Relaxed point defects in Cu2In2Se3S (C2)

Each is one defect in a periodic cell, named by the atoms that it adds and removes. Nearby atoms may have rearranged, and its site needn't be the most stable one. Unless it was free, the lattice is the bulk crystal's, which may come from another functional.

One S vacancy (Cu12In12S5Se18, charge -2), loosely relaxed in r2SCAN:
47
Lattice="3.8827 -8.5892 5.1412 3.8827 8.5892 5.1412 -5.112 0 10.2705" pbc="T T T"
In 0.386 2.075 2.608
Se 1.225 4.307 4.028
Se 1.322 -1.538 4.06
Cu -0.401 0.133 4.376
Se 3.826 7.403 5.232
Se 3.956 -4.427 5.429
Cu 2.099 -2.965 5.933
Cu 2.009 2.971 5.867
Se 0.128 -4.334 6.287
Se 0.143 1.445 6.328
In 4.495 -0.061 7.029
In 4.515 5.671 7.094
S 2.595 -1.576 7.703
S 2.601 4.156 7.719
In 0.688 5.681 8.34
In 0.706 -0.051 8.388
Se 5.057 1.421 9.097
Se -1.337 4.239 9.143
Se -1.35 -1.461 9.166
Cu 3.067 -2.981 9.463
Cu -3.186 0.116 9.564
Cu 3.209 2.976 9.566
Se 1.223 -4.439 9.995
Se 1.426 7.413 10.185
Se 1.342 1.547 10.346
Cu -0.476 -2.948 10.932
Cu 5.61 0.008 10.971
Cu -0.55 2.945 11.075
Se 3.845 -1.576 11.358
Se -2.414 1.434 11.443
In 1.9 -5.712 12.103
In 2.036 5.698 12.164
In 1.876 -0.131 12.317
S 0.051 -7.296 12.845
In 4.881 1.941 12.796
S 0.055 4.266 12.843
S 0.042 -1.769 12.852
In -1.79 -0.132 13.382
In -1.906 5.72 13.521
In -1.81 -5.735 13.597
Se 2.523 1.43 14.25
Cu 0.655 2.944 14.611
Cu 0.57 -2.945 14.774
Se -1.243 1.549 15.344
Cu 3.316 0.103 16.117
Se 1.454 -1.451 16.523
Se 1.43 4.232 16.561

One S vacancy (Cu12In12S5Se18, charge -1, atomic moments summing to 0.7 μB), loosely relaxed in r2SCAN:
47
Lattice="3.8827 -8.5892 5.1412 3.8827 8.5892 5.1412 -5.112 0 10.2705" pbc="T T T"
Se 1.234 -1.472 4.034
Se 1.197 4.248 4.005
Cu -0.566 0.172 4.263
Se 3.841 7.357 5.202
Se 3.929 -4.377 5.391
Cu 2.048 -2.915 5.9
Cu 2.013 2.962 5.863
Se 0.121 1.43 6.239
Se 0.155 -4.38 6.31
In 4.521 -0.066 7.087
In 4.519 5.656 7.09
In 4.235 -6.388 7.5
S 2.597 -1.579 7.696
S 2.605 4.139 7.716
In 1.029 -6.471 7.944
In 0.687 -0.057 8.33
In 0.692 5.66 8.343
Se -1.343 4.232 9.139
Se -1.339 -1.485 9.162
Se 5.085 1.426 9.174
Cu 3.118 -2.932 9.48
Cu -3.176 0.072 9.558
Cu 3.208 2.976 9.572
Se 1.259 -4.397 10.032
Se 1.397 7.364 10.216
Se 1.324 1.543 10.306
Cu -0.49 -2.938 10.955
Cu 5.727 0.071 11.068
Cu -0.565 2.923 11.063
Se 3.927 -1.52 11.379
Se -2.426 1.406 11.434
In 1.911 -5.743 12.122
In 2.039 5.649 12.184
In 1.891 -0.122 12.274
S 0.055 -7.315 12.85
S 0.042 -1.74 12.849
S 0.058 4.214 12.845
In -1.805 -0.123 13.425
In -1.912 5.662 13.502
In -1.805 -5.755 13.579
Se 2.533 1.396 14.265
Cu 0.676 2.919 14.628
Cu 0.585 -2.935 14.742
Se -1.219 1.541 15.386
Cu 3.3 0.064 16.138
Se 1.445 -1.481 16.526
Se 1.442 4.226 16.563

One Se vacancy (Cu12In12S6Se17, charge +2), loosely relaxed in r2SCAN:
47
Lattice="3.8827 -8.5892 5.1412 3.8827 8.5892 5.1412 -5.112 0 10.2705" pbc="T T T"
In 0.756 2.28 2.596
Se 1.224 -1.453 3.972
Cu -0.654 0.08 4.331
Se 3.881 7.218 5.14
Cu 1.989 2.898 5.871
Cu 1.484 -2.551 6.03
Se 0.131 1.369 6.242
In 4.396 -0.149 7.061
In 4.472 5.597 7.101
S 2.462 -7.392 7.638
S 2.548 -1.653 7.732
S 2.581 4.101 7.706
In 0.646 -5.787 8.342
In 0.663 -0.088 8.35
In 0.7 5.648 8.356
Se 5.095 1.339 9.131
Se 5.073 -4.286 9.195
Se -1.347 -1.512 9.165
Se -1.31 4.182 9.208
Cu 3.213 2.827 9.452
Cu 3.177 -2.832 9.555
Cu -3.218 -0.056 9.59
Se 1.33 -4.197 10.273
Se 1.328 1.526 10.277
Se 1.327 7.298 10.278
Cu -0.514 -2.833 10.99
Cu 5.87 -0.055 10.958
Cu -0.559 2.823 11.093
Se 3.964 4.178 11.34
Se -2.416 -4.284 11.355
Se 4.002 -1.512 11.386
Se -2.448 1.343 11.415
In 2.007 -5.784 12.206
In 1.99 -0.094 12.202
In 1.955 5.643 12.196
S 0.096 -1.65 12.814
S 0.069 4.101 12.839
S 0.192 -7.39 12.911
In -1.82 5.599 13.447
In -1.75 -0.139 13.486
Se 2.521 1.367 14.31
Cu 1.158 -2.559 14.512
Cu 0.668 2.906 14.676
Se -1.227 1.547 15.41
Cu 3.307 0.08 16.221
Se 1.428 -1.455 16.568
In 1.89 2.269 17.942

One Se vacancy (Cu12In12S6Se17, charge -2), loosely relaxed in r2SCAN:
47
Lattice="3.8827 -8.5892 5.1412 3.8827 8.5892 5.1412 -5.112 0 10.2705" pbc="T T T"
In 0.916 1.969 1.257
Se 1.132 3.918 3.757
Se 1.458 -1.252 3.881
Cu -0.553 -0.015 4.365
Se 3.775 7.166 5.132
Se 3.833 -4.233 5.217
Se 3.839 1.538 5.198
Cu 2.019 -2.694 5.777
Cu 1.978 2.983 5.832
Se 0.102 -4.223 6.303
Se 0.105 1.385 6.299
In 4.485 -0.076 7.067
In 4.525 5.733 7.205
S 2.562 -7.401 7.733
S 2.589 -1.629 7.744
S 2.615 4.128 7.73
In 0.757 -5.829 8.297
In 0.694 -0.087 8.373
In 0.67 5.539 8.457
Se 5.099 1.345 9.209
Se -1.445 -1.343 9.277
Se -1.378 4.091 9.321
Cu 3.297 -3.028 9.421
Cu -3.476 0.094 9.56
Cu 3.285 2.94 9.571
Se 1.297 -4.193 10.296
Se 1.423 1.487 10.338
Se 1.359 7.266 10.309
Cu -0.567 -2.784 11.103
Cu 5.775 -0.063 11.113
Cu -0.445 2.748 11.175
Se 3.994 -1.69 11.42
In 1.925 -5.83 12.255
In 2.017 -0.226 12.274
In 1.896 5.69 12.336
S -0.036 -7.302 12.82
S 0.086 -1.605 12.916
In -1.561 0.594 12.852
S 0.032 4.105 12.92
In -1.92 -5.724 13.496
In -2.038 5.477 13.512
Se 2.547 1.386 14.278
Cu 0.577 -2.89 14.725
Cu 0.622 2.839 14.743
Cu 3.295 -0.003 16.148
Se 1.409 4.287 16.541
Se 1.427 -1.525 16.585

One Se vacancy (Cu12In12S6Se17, charge +1, atomic moments summing to 0.7 μB), loosely relaxed in r2SCAN:
47
Lattice="3.8827 -8.5892 5.1412 3.8827 8.5892 5.1412 -5.112 0 10.2705" pbc="T T T"
In 0.815 2.058 2.869
Se 1.243 -1.447 3.953
Cu -0.644 0.086 4.316
Cu 1.971 2.944 5.791
Cu 1.465 -2.543 6.007
Se 0.14 1.384 6.236
In 4.361 -0.14 7.103
In 4.478 5.604 7.08
S 2.401 -7.411 7.614
S 2.511 -1.658 7.725
S 2.571 4.113 7.665
In 0.653 -5.795 8.315
In 0.642 -0.073 8.349
In 0.709 5.659 8.34
Se 5.04 -4.24 9.13
Se 5.049 1.367 9.127
Se -1.331 -1.523 9.184
Se -1.284 4.2 9.215
Cu 3.189 2.861 9.431
Cu 3.129 -2.825 9.552
Cu -3.187 -0.05 9.645
Se 1.331 -4.235 10.274
Se 1.321 1.547 10.274
Se 1.327 7.3 10.277
Cu 5.843 -0.047 10.9
Cu -0.47 -2.833 10.998
Cu -0.549 2.855 11.114
Se 3.935 4.198 11.333
Se -2.39 -4.232 11.414
Se 3.99 -1.52 11.368
Se -2.413 1.365 11.432
In 2 -5.799 12.234
In 2.011 -0.073 12.195
In 1.944 5.658 12.214
S 0.143 -1.656 12.821
S 0.256 -7.408 12.936
S 0.079 4.108 12.877
In -1.705 -0.142 13.455
In -1.827 5.599 13.462
Se 2.52 1.381 14.308
Cu 1.187 -2.54 14.542
Cu 0.688 2.945 14.753
Se -1.229 1.544 15.411
Se -1.232 7.241 15.404
Cu 3.303 0.086 16.235
Se 1.411 -1.446 16.596
In 1.824 2.046 17.665

One Se vacancy (Cu12In12S6Se17, charge -1, atomic moments summing to 0.7 μB), relaxed in r2SCAN:
47
Lattice="3.8827 -8.5892 5.1412 3.8827 8.5892 5.1412 -5.112 0 10.2705" pbc="T T T"
In 1.051 2.338 1.719
Se 1.162 4.11 3.912
Se 1.325 -1.437 3.999
Cu -0.609 -0.039 4.369
Se 3.839 1.516 5.114
Se 3.88 -4.237 5.242
Se 3.815 7.225 5.181
Cu 2.023 -2.81 5.885
Cu 2.001 2.928 5.853
Se 0.115 1.368 6.265
In 4.477 -0.063 7.042
In 4.515 5.644 7.171
S 2.648 -7.358 7.736
S 2.6 -1.61 7.746
S 2.588 4.101 7.73
In 0.774 -5.851 8.308
In 0.693 -0.088 8.34
In 0.686 5.603 8.386
Se -1.337 -1.498 9.231
Cu -3.382 -0.307 9.179
Se 5.089 1.338 9.189
Cu 3.256 -2.9 9.509
Cu 3.234 2.872 9.546
Se 1.324 -4.204 10.287
Se 1.337 1.495 10.325
Se 1.334 7.256 10.311
Cu -0.262 3.131 10.946
Cu -0.544 -2.893 11.131
Cu 5.803 0.026 11.118
Se 3.976 -1.551 11.425
Se 3.996 4.263 11.411
In 1.952 -5.841 12.227
In 1.932 -0.167 12.29
In 1.943 5.629 12.268
S 0.001 -7.316 12.84
S 0 -1.582 12.876
S 0.029 4.117 12.915
In -1.968 0.261 13.019
In -1.969 5.588 13.507
In -1.892 -5.766 13.552
Se 2.466 -4.358 14.342
Se 2.561 1.384 14.298
Cu 0.527 -2.808 14.693
Cu 0.637 2.826 14.709
Cu 3.295 0.005 16.166
Se 1.421 -1.5 16.556
Se 1.419 4.222 16.555

One In vacancy (Cu12In11S6Se18, charge -3), loosely relaxed in r2SCAN:
47
Lattice="3.8827 -8.5892 5.1412 3.8827 8.5892 5.1412 -5.112 0 10.2705" pbc="T T T"
Se 1.154 4.064 3.831
Se 1.253 -1.504 4.03
Cu -0.656 0.026 4.321
Se 3.844 1.513 5.133
Se 3.996 -4.311 5.317
Cu 2.142 -2.905 5.837
Cu 1.95 3.003 5.805
Se 0.119 1.372 6.25
In 4.533 -0.1 7.054
In 4.521 5.668 7.076
S 2.682 -7.336 7.675
S 2.617 -1.623 7.704
S 2.62 4.115 7.7
In 0.834 -5.941 8.284
In 0.71 -0.102 8.324
In 0.698 5.625 8.328
Se 5.127 1.351 9.144
Se -1.349 -1.488 9.155
Se -1.345 4.241 9.158
Cu 3.331 -2.936 9.46
Cu 3.256 2.875 9.522
Cu -3.175 0.109 9.593
Se 1.317 -4.215 10.248
Se 1.329 1.533 10.279
Se 1.347 7.234 10.294
Cu -0.587 -2.864 11.033
Cu 5.855 0.007 11.095
Cu -0.657 2.791 11.062
Se 3.97 -1.535 11.37
Se -2.617 1.495 11.441
Se 4.029 4.231 11.409
In 1.95 -5.82 12.214
In 1.955 -0.116 12.224
In 1.954 5.576 12.242
S 0.041 -7.33 12.844
S 0.039 -1.611 12.844
S 0.028 4.093 12.84
In -1.903 -0.009 13.315
In -1.995 5.52 13.532
In -1.796 -5.718 13.626
Se 2.546 1.375 14.285
Cu 0.549 -2.862 14.684
Cu 0.638 2.86 14.662
Se -1.227 7.251 15.377
Cu 3.318 0.012 16.171
Se 1.463 -1.52 16.552
Se 1.423 4.198 16.559

One In vacancy (Cu12In11S6Se18, charge -2, atomic moments summing to 0.9 μB), loosely relaxed in r2SCAN:
47
Lattice="3.8827 -8.5892 5.1412 3.8827 8.5892 5.1412 -5.112 0 10.2705" pbc="T T T"
Se 1.15 4.049 3.827
Se 1.257 -1.5 4.022
Cu -0.651 0.019 4.329
Se 3.855 1.528 5.133
Se 3.994 -4.316 5.332
Cu 2.144 -2.901 5.832
Cu 1.955 3 5.8
Se 0.147 -4.348 6.262
Se 0.119 1.378 6.252
In 4.532 -0.09 7.057
In 4.521 5.656 7.073
S 2.684 -7.356 7.677
S 2.621 -1.627 7.705
S 2.612 4.115 7.7
In 0.839 -5.931 8.272
In 0.712 -0.097 8.319
In 0.697 5.628 8.335
Se -1.346 -1.484 9.168
Se 5.116 1.356 9.153
Se -1.355 4.24 9.161
Cu 3.327 -2.945 9.463
Cu 3.249 2.878 9.527
Cu -3.186 0.079 9.601
Se 1.322 -4.215 10.245
Se 1.326 1.536 10.28
Se 1.341 7.251 10.292
Cu -0.572 -2.866 11.035
Cu 5.844 0.004 11.1
Cu -0.635 2.795 11.056
Se 3.971 -1.539 11.365
Se -2.583 1.49 11.412
In 1.94 -5.828 12.217
In 1.959 -0.107 12.23
In 1.952 5.592 12.24
S 0.036 -1.603 12.844
S 0.031 4.096 12.84
S 0.031 -7.336 12.855
In -1.9 0.001 13.333
In -2.005 5.519 13.518
In -1.804 -5.717 13.629
Se 2.561 1.38 14.284
Cu 0.537 -2.873 14.674
Cu 0.657 2.861 14.658
Se -1.246 7.24 15.377
Cu 3.307 0.011 16.174
Se 1.448 -1.519 16.544
Se 1.435 4.199 16.561

One interstitial S atom (Cu12In12S7Se18, charge -2), loosely relaxed in r2SCAN:
49
Lattice="3.8827 -8.5892 5.1412 3.8827 8.5892 5.1412 -5.112 0 10.2705" pbc="T T T"
Se 1.311 -1.485 4.329
Cu -0.594 0.018 4.412
Se 3.498 6.91 4.727
Se 3.964 1.651 5.276
Cu 2.033 3.067 5.908
Cu 2.198 -2.884 6.026
Se 0.321 -4.394 6.275
Se 0.147 1.464 6.265
In 4.571 6.14 7.046
In 4.53 -6.082 7.092
In 4.616 -0.113 7.107
S 2.482 -7.46 7.721
S 2.747 4.316 7.687
S 2.651 -1.542 7.793
In 0.767 0.03 8.337
In 0.771 5.671 8.338
In 0.673 -5.875 8.392
Se -1.282 -1.332 9.13
Cu -3.589 -0.335 9.109
Se -1.258 4.267 9.141
Se 4.703 -4.445 9.234
Se 5.166 1.402 9.164
Cu 3.384 3.033 9.434
Cu 3.023 -2.816 9.62
Se 1.134 -4.156 10.324
Se 1.523 1.619 10.255
Se 1.38 7.288 10.301
Cu 5.829 -0.093 10.985
Cu -0.155 3.064 11.033
Cu -0.664 -2.663 11.087
Se 3.9 -1.485 11.432
Se -2.514 -4.16 11.464
Se -3.44 0.052 11.453
In 1.96 -5.766 12.216
In 2.292 5.752 12.196
In 1.923 -0.025 12.269
S -1.976 2.71 12.264
S 0.003 -7.262 12.782
S -0.008 -1.471 12.899
S 0.512 4.287 12.884
In -2.031 5.036 13.231
In -1.873 -5.693 13.459
In -1.905 0.167 13.519
Se 2.513 1.35 14.398
Cu 0.705 -2.829 14.588
Cu 0.759 3.014 14.748
Se -1.101 -4.266 15.47
Cu 3.313 -0.079 16.228
Se 1.453 -1.603 16.523

One interstitial S atom (Cu12In12S7Se18, charge -1, atomic moments summing to 0.8 μB), loosely relaxed in r2SCAN:
49
Lattice="3.8827 -8.5892 5.1412 3.8827 8.5892 5.1412 -5.112 0 10.2705" pbc="T T T"
Se 1.294 -1.476 4.261
Cu -0.604 0.033 4.403
Se 3.592 6.95 4.811
Se 3.958 1.604 5.284
Cu 2.049 3.017 5.924
Cu 2.16 -2.868 6
Se 0.283 -4.376 6.275
Se 0.149 1.45 6.262
In 4.475 -5.982 7.101
In 4.611 -0.125 7.133
In 4.551 6.009 7.082
S 2.47 -7.413 7.737
S 2.713 4.278 7.703
S 2.64 -1.555 7.783
In 0.759 0.017 8.336
In 0.749 5.672 8.327
In 0.645 -5.853 8.399
Se -1.278 -1.374 9.143
Cu -3.504 -0.287 9.122
Se -1.296 4.286 9.136
Se 4.807 -4.408 9.25
Se 5.165 1.393 9.183
Cu 3.374 3.012 9.457
Cu 3.075 -2.83 9.604
Se 1.5 1.623 10.249
Se 1.192 -4.162 10.324
Se 1.366 7.297 10.279
Cu 5.856 -0.084 11.011
Cu -0.196 3.107 10.998
Cu -0.622 -2.703 11.082
Se 3.915 -1.47 11.422
Se -3.48 0.223 11.403
Se -2.485 -4.19 11.456
In 1.968 -5.784 12.218
S -1.95 2.607 12.244
In 2.246 5.766 12.172
In 1.931 -0.016 12.262
S 0.003 -7.268 12.754
S -0.005 -1.466 12.876
S 0.474 4.247 12.898
In -1.961 5.06 13.257
In -1.869 -5.722 13.469
In -1.891 0.139 13.503
Se 2.502 1.35 14.396
Cu 0.678 -2.786 14.598
Cu 0.728 2.979 14.768
Se -1.121 -4.233 15.453
Cu 3.292 -0.08 16.203
Se 1.462 -1.617 16.555

One interstitial Se atom (Cu12In12S6Se19, charge -2), loosely relaxed in r2SCAN:
49
Lattice="3.8827 -8.5892 5.1412 3.8827 8.5892 5.1412 -5.112 0 10.2705" pbc="T T T"
Se 2.23 2.825 3.898
Se 1.29 -1.323 3.96
Cu -0.548 0.198 4.331
Se 3.765 7.179 5.065
Cu 1.92 -2.752 5.81
Se 0.056 1.558 6.261
Cu 2.398 2.542 6.256
In 4.578 -5.658 6.962
In 4.505 5.765 7.095
In 4.696 -0.67 7.33
S 2.665 -7.236 7.641
S 2.129 -1.43 7.653
S 2.631 4.189 7.745
In 0.751 -5.762 8.256
Se 4.612 -3.092 8.334
In 0.333 0.027 8.324
In 0.674 5.685 8.319
Se -1.56 -1.552 9.117
Se 5.09 1.262 9.175
Cu -3.438 -0.033 9.326
Cu 3.232 2.788 9.43
Cu 2.671 -2.573 9.578
Se 1.275 1.564 10.216
Se 1.524 7.285 10.208
Se 1.086 -4.138 10.293
Se -2.515 1.324 11.041
Cu -0.645 2.867 10.959
Cu -0.745 -2.698 11.115
Cu 5.835 0.005 11.093
Se 4.033 4.199 11.277
Se 3.885 -1.446 11.41
In 1.995 5.562 12.135
In 1.88 -5.704 12.206
In 1.862 -0.036 12.202
S -0.011 -7.272 12.717
S 0.187 3.963 12.797
S -0.089 -1.423 12.856
In -1.97 -5.842 13.409
In -1.816 5.36 13.431
In -1.913 0.378 13.501
Se 2.645 1.386 14.24
Se 2.493 -4.263 14.272
Cu 0.611 -2.672 14.637
Cu 0.72 2.774 14.696
Se -1.301 -4.115 15.25
Se -0.81 1.179 15.823
Cu 3.515 0.034 16.031
Se 1.833 -1.581 16.443
Se 1.343 4.276 16.514

One interstitial Se atom (Cu12In12S6Se19, charge -1, atomic moments summing to 0.8 μB), loosely relaxed in r2SCAN:
49
Lattice="3.8827 -8.5892 5.1412 3.8827 8.5892 5.1412 -5.112 0 10.2705" pbc="T T T"
Se 1.27 -1.341 3.96
Se 2.273 3.028 3.953
Cu -0.586 0.156 4.326
Se 3.779 7.219 5.08
Cu 1.957 -2.782 5.776
Se 0.061 1.506 6.247
Cu 2.312 2.575 6.253
In 4.551 -5.679 6.968
In 4.502 5.74 7.084
In 4.623 -0.65 7.297
S 2.185 -1.482 7.636
S 2.659 -7.234 7.657
S 2.631 4.187 7.77
In 0.736 -5.759 8.267
In 0.395 0.03 8.346
In 0.67 5.669 8.318
Se 4.554 -3.222 8.374
Se -1.51 -1.534 9.111
Se 5.069 1.255 9.131
Cu -3.379 -0.014 9.38
Cu 3.226 2.784 9.457
Cu 2.687 -2.538 9.619
Se 1.282 1.558 10.241
Se 1.471 7.283 10.207
Se 1.096 -4.139 10.302
Cu -0.617 2.887 10.972
Cu -0.745 -2.711 11.099
Cu 5.842 0.056 11.071
Se -2.489 1.35 11.118
Se 4.05 4.196 11.273
Se 3.918 -1.43 11.416
In 2.028 5.588 12.12
In 1.89 -5.725 12.203
In 1.879 -0.042 12.214
S 0.008 -7.298 12.744
S -0.068 -1.451 12.84
S 0.206 4.019 12.775
In -1.963 -5.858 13.376
In -1.767 5.454 13.43
In -1.898 0.286 13.477
Se 2.493 -4.28 14.271
Se 2.633 1.382 14.255
Cu 0.61 -2.708 14.613
Cu 0.708 2.785 14.65
Se -1.286 -4.151 15.225
Se -0.9 1.225 15.739
Cu 3.465 0.011 16.067
Se 1.73 -1.561 16.442
Se 1.342 4.265 16.486

One interstitial Cu atom (Cu13In12S6Se18, charge +1), relaxed in r2SCAN:
49
Lattice="3.8827 -8.5892 5.1412 3.8827 8.5892 5.1412 -5.112 0 10.2705" pbc="T T T"
Se 1.238 4.163 3.967
Se 1.223 -1.524 4.056
Cu -0.657 -0.015 4.389
Se 3.876 -4.303 5.134
Se 3.877 7.269 5.167
Cu 2.065 -2.869 5.923
Cu 1.985 2.79 6
Se 0.073 1.364 6.247
In 4.504 -6.001 7.057
In 4.463 0.068 7.084
In 4.513 5.619 7.104
Cu 4.6 -2.889 7.162
S 2.562 -7.401 7.726
S 2.585 -1.534 7.69
S 2.593 4.113 7.715
In 0.677 -5.844 8.341
In 0.669 5.613 8.332
In 0.609 -0.048 8.369
Se -1.357 -1.532 9.171
Se 5.092 1.394 9.205
Se -1.368 4.223 9.171
Cu 3.281 -2.856 9.419
Cu -3.21 -0.007 9.512
Cu 3.218 2.91 9.535
Se 1.353 -4.182 10.235
Se 1.338 1.537 10.294
Se 1.315 7.241 10.271
Cu -0.526 -2.86 11.038
Cu 5.836 -0.017 11.045
Cu -0.565 2.866 11.003
Se 3.981 -1.536 11.369
Se -2.401 1.314 11.378
Se 4.027 4.226 11.404
In 1.934 -5.788 12.207
In 1.942 -0.141 12.21
In 1.984 5.618 12.2
S 0.062 -7.359 12.845
S 0.068 4.1 12.801
S 0.052 -1.662 12.878
In -1.88 -5.877 13.375
In -1.852 -0.145 13.472
In -1.763 5.62 13.515
Se 2.51 1.349 14.286
Cu 0.68 2.91 14.628
Cu 0.627 -2.87 14.742
Se -1.244 1.583 15.351
Cu 3.391 0.081 16.125
Se 1.444 4.241 16.501
Se 1.389 -1.46 16.578

One interstitial In atom (Cu12In13S6Se18, charge +3), loosely relaxed in r2SCAN:
49
Lattice="3.8827 -8.5892 5.1412 3.8827 8.5892 5.1412 -5.112 0 10.2705" pbc="T T T"
Se 1.337 4.237 3.828
Se 1.24 -1.501 4.072
Cu -0.638 -0.035 4.458
Se 3.809 -4.288 5.197
Se 3.879 1.553 5.157
Se 3.948 7.423 5.403
Cu 1.986 2.941 5.79
Cu 1.941 -2.83 5.956
Se 0.162 1.393 6.216
In 4.448 -0.081 7.101
In 4.166 -6.141 7.164
In 4.6 5.568 7.179
S 2.628 4.104 7.639
S 2.595 -1.609 7.731
S 2.332 -7.519 7.836
In 0.683 -0.067 8.322
In 0.816 5.692 8.289
In 0.537 -5.801 8.362
Se -1.262 4.205 8.997
Se -1.319 -1.502 9.164
Se 5.097 1.369 9.155
Cu 3.32 -2.937 9.416
Cu -3.172 -0.002 9.48
Cu 3.21 2.879 9.455
Se 1.377 -4.19 10.217
Se 1.35 1.535 10.29
Se 1.325 7.242 10.293
Cu -0.502 -2.868 11.003
Cu 5.745 0.005 11.031
Cu -0.487 2.852 11.052
Se 3.962 -1.576 11.322
Se 4.011 4.184 11.343
Se -2.384 -4.354 11.355
Se -2.524 1.354 11.402
In 1.93 -5.906 12.081
In 1.986 -0.132 12.203
In 2.053 5.644 12.196
S 0.058 -7.381 12.828
S 0.032 -1.609 12.804
S 0.082 4.18 12.903
In -1.86 -5.884 13.379
In -1.832 -0.111 13.54
In -1.608 5.914 13.747
Se 2.45 1.324 14.31
Cu 0.658 -2.818 14.575
Cu 0.639 2.885 14.679
Cu 3.351 0.025 16.124
In 1.288 -4.33 16.583
Se 1.48 -1.482 16.601

One interstitial In atom (Cu12In13S6Se18, charge +1), relaxed in r2SCAN:
49
Lattice="3.8827 -8.5892 5.1412 3.8827 8.5892 5.1412 -5.112 0 10.2705" pbc="T T T"
Se 1.171 -1.457 4.004
Se 1.16 4.15 3.999
Cu -0.699 0.027 4.401
Se 3.871 -4.04 5.145
Se 3.882 1.541 5.139
In 3.854 -8.026 5.151
Cu 1.94 -2.786 5.873
Cu 1.987 2.859 5.886
Se 0.156 1.334 6.241
In 4.421 -5.791 7.011
In 4.498 -0.111 7.055
In 4.55 5.392 7.3
S 2.622 -1.625 7.682
S 2.513 4.051 7.735
S 2.454 -7.276 7.84
In 0.757 -0.104 8.326
In 0.691 5.662 8.347
In 0.56 -5.735 8.412
Se 4.958 1.453 9.092
Se -1.35 4.264 9.14
Se -1.245 -1.53 9.172
Cu -2.605 0.376 9.309
Cu 3.232 -2.876 9.447
Cu 3.134 2.94 9.594
Se 1.317 -4.118 10.287
Se 1.329 1.516 10.28
Se 1.326 7.269 10.282
Cu -0.482 2.935 10.95
Cu -0.605 -2.874 11.107
Cu 5.223 0.409 11.256
Se 3.922 -1.538 11.373
Se 3.982 4.267 11.416
Se -2.317 1.454 11.452
In 2.079 -5.751 12.151
In 1.907 -0.109 12.226
In 1.938 5.659 12.226
S 0.18 -7.286 12.73
S 0.118 4.042 12.812
S 0.029 -1.622 12.865
In -1.928 5.39 13.261
In -1.778 -5.787 13.544
In -1.85 -0.107 13.488
Se 2.496 1.33 14.317
Cu 0.688 -2.788 14.679
Cu 0.674 2.862 14.664
Se -1.02 6.606 15.341
Cu 3.351 0.024 16.158
Se 1.476 -1.461 16.546
Se 1.473 4.147 16.567

One interstitial In atom (Cu12In13S6Se18, charge +2, atomic moments summing to 0.8 μB), relaxed in r2SCAN:
49
Lattice="3.8827 -8.5892 5.1412 3.8827 8.5892 5.1412 -5.112 0 10.2705" pbc="T T T"
Se 1.18 -1.48 4.03
Se 1.194 4.241 4.081
Cu -0.682 0.013 4.412
Se 3.875 -4.107 5.142
In 3.753 -8.051 5.197
Cu 1.957 -2.841 5.881
Cu 2.007 2.861 5.898
Se 0.15 1.36 6.23
In 4.504 -0.121 7.029
In 4.454 -5.699 7.122
In 4.544 5.441 7.268
S 2.651 -1.646 7.673
S 2.533 4.072 7.73
S 2.52 -7.249 7.856
In 0.798 -0.1 8.273
In 0.563 -5.716 8.425
In 0.677 5.657 8.369
Se -1.169 -1.541 9.124
Se 5.001 1.463 9.083
Cu -2.777 0.164 9.36
Cu 3.215 -2.829 9.5
Cu 3.129 2.931 9.594
Se 1.331 -4.126 10.317
Se 1.313 1.503 10.261
Se 1.321 7.274 10.289
Cu -0.54 2.872 10.926
Cu -0.595 -2.861 11.087
Cu 5.226 0.475 11.287
Se 3.951 -1.493 11.404
Se -2.443 1.423 11.429
Se 3.981 4.252 11.418
In 2.044 -5.792 12.184
In 1.897 -0.095 12.236
In 1.92 5.633 12.216
S 0.122 -7.335 12.778
S 0.072 4.015 12.771
S 0.013 -1.61 12.857
In -1.911 5.443 13.276
In -1.778 -5.757 13.463
In -1.873 -0.106 13.493
Se 2.509 -4.332 14.281
Se 2.5 1.349 14.319
Cu 0.662 2.876 14.633
Cu 0.655 -2.8 14.666
Se -0.677 6.665 15.219
Se -1.23 1.549 15.403
Cu 3.333 0.023 16.152
Se 1.465 -1.47 16.521
Se 1.466 4.175 16.526

S in place of one In atom (Cu12In11S7Se18, charge +1), loosely relaxed in r2SCAN:
48
Lattice="3.8827 -8.5892 5.1412 3.8827 8.5892 5.1412 -5.112 0 10.2705" pbc="T T T"
Se 1.236 -1.496 4.014
Se 1.194 4.221 4.049
Cu -0.65 -0.013 4.425
Se 3.909 -4.167 5.188
Cu 2.057 2.95 5.834
Cu 2.031 -2.869 5.871
Se 0.139 1.392 6.241
S 4.133 -6.219 7.093
In 4.535 -0.108 7.081
In 4.54 5.634 7.065
S 2.562 -7.441 7.724
S 2.602 -1.598 7.699
S 2.636 4.111 7.712
In 0.642 -5.752 8.35
In 0.694 -0.09 8.315
In 0.719 5.615 8.318
Se -1.328 4.233 9.134
Se -1.329 -1.498 9.155
Se 5.103 1.373 9.164
Cu 3.285 -2.864 9.476
Cu 3.215 2.858 9.519
Cu -3.162 0.053 9.551
Se 1.346 -4.178 10.286
Se 1.296 1.529 10.297
Se 1.311 7.269 10.262
Cu -0.565 -2.855 11.028
Cu 5.876 -0.02 11.008
Cu -0.581 2.866 11.048
Se 3.999 -1.503 11.373
Se -2.431 1.403 11.359
Se 3.997 4.243 11.368
In 1.953 -5.845 12.214
In 1.943 -0.127 12.224
In 1.956 5.645 12.213
S 0.029 -1.634 12.849
S 0.066 4.114 12.848
S 0.042 -7.335 12.855
In -1.863 -0.056 13.438
In -1.837 -5.773 13.525
In -1.901 5.582 13.482
Se 2.561 1.343 14.298
Cu 0.692 2.865 14.65
Cu 0.637 -2.875 14.659
Se -1.2 1.527 15.416
Se -1.2 7.265 15.39
Cu 3.301 0.023 16.19
Se 1.452 -1.514 16.538
Se 1.455 4.212 16.526
